Relaxed surfaces of Pt3Ag (Cmmm)

Miller indices refer to the conventional cell with roughly a = 5.6 Å, b = 8.1 Å, c = 2.8 Å. A slab's termination, or an adsorbate's site, needn't be the most stable one. Unless it was free, the lattice is the bulk crystal's, which may come from another functional.

A (110) slab (2 Ag and 6 Pt atoms), relaxed in RPBE with the first 4 atoms held:
8
Lattice="2.8094 0 0 0 4.9798 0 0 0 21.3967" pbc="T T F"
Ag 0 1.584 5.73
Pt 1.405 4.066 6.07
Pt 0 0 8.282
Pt 1.405 2.49 8.282
Pt 1.405 0.91 10.552
Ag 0 3.408 10.63
Pt 0 1.796 12.898
Pt 1.405 4.346 12.954

A (110) slab (2 Ag and 6 Pt atoms), relaxed in RPBE with the first 4 atoms held:
8
Lattice="2.8094 0 0 0 4.9798 0 0 0 21.3967" pbc="T T F"
Pt 1.405 4.306 5.93
Pt 0 1.778 5.968
Pt 1.405 0.872 8.282
Ag 0 3.362 8.282
Pt 0 0.001 10.578
Pt 1.405 2.416 10.605
Pt 1.405 4.045 12.78
Ag 0 1.564 13.161

A (110) slab with CO added as an adsorbate (4 Ag, 1 C, 1 O and 12 Pt atoms), relaxed in RPBE with the first 8 atoms held:
18
Lattice="-5.6188 0 0 -2.8094 -4.9798 0 0 0 21.3967" pbc="T T F"
Pt -4.214 -0.674 5.93
Pt -1.405 -0.674 5.93
Pt -5.619 -3.202 5.968
Pt -2.809 -3.202 5.968
Pt -7.023 -4.108 8.282
Pt -4.214 -4.108 8.282
Ag -5.619 -1.618 8.282
Ag -2.809 -1.618 8.282
Pt -5.589 -4.958 10.591
Pt -2.839 -4.958 10.591
Pt -4.214 -2.536 10.6
Pt -7.024 -2.498 10.65
Pt -4.214 -0.825 12.738
Pt -1.405 -0.838 13.006
Ag -5.615 -3.321 13.114
Ag -2.813 -3.321 13.114
C -1.406 -0.793 14.863
O -1.406 -0.794 16.023

A (110) slab with CO added as an adsorbate (4 Ag, 1 C, 1 O and 12 Pt atoms), relaxed in RPBE with the first 8 atoms held:
18
Lattice="-5.6188 0 0 -2.8094 -4.9798 0 0 0 21.3967" pbc="T T F"
Ag -5.619 -3.395 5.73
Ag -2.809 -3.395 5.73
Pt -4.214 -0.914 6.07
Pt -1.405 -0.914 6.07
Pt -4.214 -2.49 8.282
Pt -1.405 -2.49 8.282
Pt -2.809 0 8.282
Pt 0 0 8.282
Pt -7.025 -4.083 10.562
Pt -4.213 -4.083 10.562
Ag -5.619 -1.57 10.652
Ag -2.81 -1.587 10.676
Pt -5.619 -3.298 12.843
Pt -2.809 -3.309 12.983
Pt -4.242 -0.756 13.081
Pt -1.377 -0.756 13.082
C -2.809 -1.678 14.332
O -2.81 -1.705 15.524

A (110) slab with CO added as an adsorbate (4 Ag, 1 C, 1 O and 12 Pt atoms), relaxed in RPBE with the first 8 atoms held:
18
Lattice="-5.6188 0 0 -2.8094 -4.9798 0 0 0 21.3967" pbc="T T F"
Pt -4.214 -0.674 5.93
Pt -1.405 -0.674 5.93
Pt -5.619 -3.202 5.968
Pt -2.809 -3.202 5.968
Pt -7.023 -4.108 8.282
Pt -4.214 -4.108 8.282
Ag -5.619 -1.618 8.282
Ag -2.809 -1.618 8.282
Pt -7.029 -2.567 10.623
Pt -4.21 -2.567 10.622
Pt -5.619 -0.04 10.641
Pt -2.81 -0.005 10.569
Pt -4.209 -0.899 12.914
Pt -1.412 -0.899 12.915
Ag -2.811 -3.444 13.148
Ag -5.62 -3.345 13.114
C -2.813 -0.965 14.391
O -2.811 -0.961 15.575
